Relaxed surfaces of TiAl2Si (I-4m2)

Miller indices refer to the conventional cell with roughly a = 3.8 Å, c = 8.4 Å. A slab's termination, or an adsorbate's site, needn't be the most stable one. Unless it was free, the lattice is the bulk crystal's, which may come from another functional.

A (112) slab with CH3 added as an adsorbate (Al16CH3Si8Ti8), relaxed in RPBE with the first 16 atoms held:
36
Lattice="4.9823 5.3898 0 -4.9823 5.3898 0 0 0 21.5" pbc="T T F"
Al -3.538 5.362 5.799
Al 1.444 5.362 5.799
Al -1.056 4.035 6.019
Al -1.056 9.425 6.019
Si -1.021 1.423 6.15
Ti 1.412 2.679 6.183
Si -1.021 6.813 6.15
Ti 1.412 8.069 6.183
Si -2.516 4.045 8.344
Si 2.466 4.045 8.344
Ti 0 5.384 8.317
Ti 0 10.774 8.317
Al -0.087 2.695 8.376
Al -2.524 6.716 8.358
Al 2.459 6.716 8.358
Al -0.087 8.084 8.376
Al 1.081 4.017 10.593
Al -1.395 5.382 10.606
Al 3.625 5.376 10.619
Si 1.032 6.73 10.641
Si 1.063 1.335 10.678
Ti -1.471 8.064 10.65
Al 1.062 9.379 10.68
Ti -1.466 2.691 10.775
Si -0.286 4.122 12.747
Ti 2.119 5.349 12.786
Si -0.488 9.433 12.826
Ti -2.813 5.299 12.87
Al -0.363 1.275 12.986
Al -0.376 6.733 12.982
Al 2.118 2.618 13.197
Al 2.055 8.034 13.358
C -2.736 3.929 15
H -2.745 5.051 15.037
H -1.814 3.651 15.529
H 1.376 9.019 15.604
